Relaxed structures: BN on MgAl2Se4

In the stack, the two sheets are strained by up to about 3% to share a cell.

The stack (Al6B7Mg3N7Se12), relaxed in r2SCAN+rVV10:
35
Lattice="6.6606 0 0 -3.3303 5.7683 0 0 0 27.051" pbc="T T F"
Se 0 0 6.992
Se 3.33 1.923 6.992
Se 0 3.846 6.992
Al 2.22 0 8.06
Al -1.11 1.923 8.06
Al 2.22 3.846 8.06
Se 2.22 0 10.342
Se -1.11 1.923 10.342
Se 2.22 3.846 10.341
Mg 0 0 11.787
Mg 3.33 1.923 11.787
Mg 0 3.846 11.786
Se 4.44 0 13.23
Se 1.11 1.923 13.23
Se -2.221 3.846 13.23
Al 4.44 0.001 15.512
Al 1.111 1.922 15.512
Al 4.44 3.845 15.511
Se 0.001 0 16.576
Se 3.331 1.924 16.578
Se -0.002 3.845 16.574
B 0.31 0.17 20.046
N 0.786 1.544 20.045
B 2.214 1.818 20.048
N 5.068 2.367 20.046
B 4.116 3.466 20.047
N -2.069 4.839 20.05
N 3.164 0.719 20.055
B 4.592 0.994 20.051
B -0.165 2.643 20.054
N 2.689 3.192 20.051
N 0.31 4.016 20.074
B 1.737 4.29 20.059
B -0.641 5.113 20.058
N 2.213 5.664 20.056
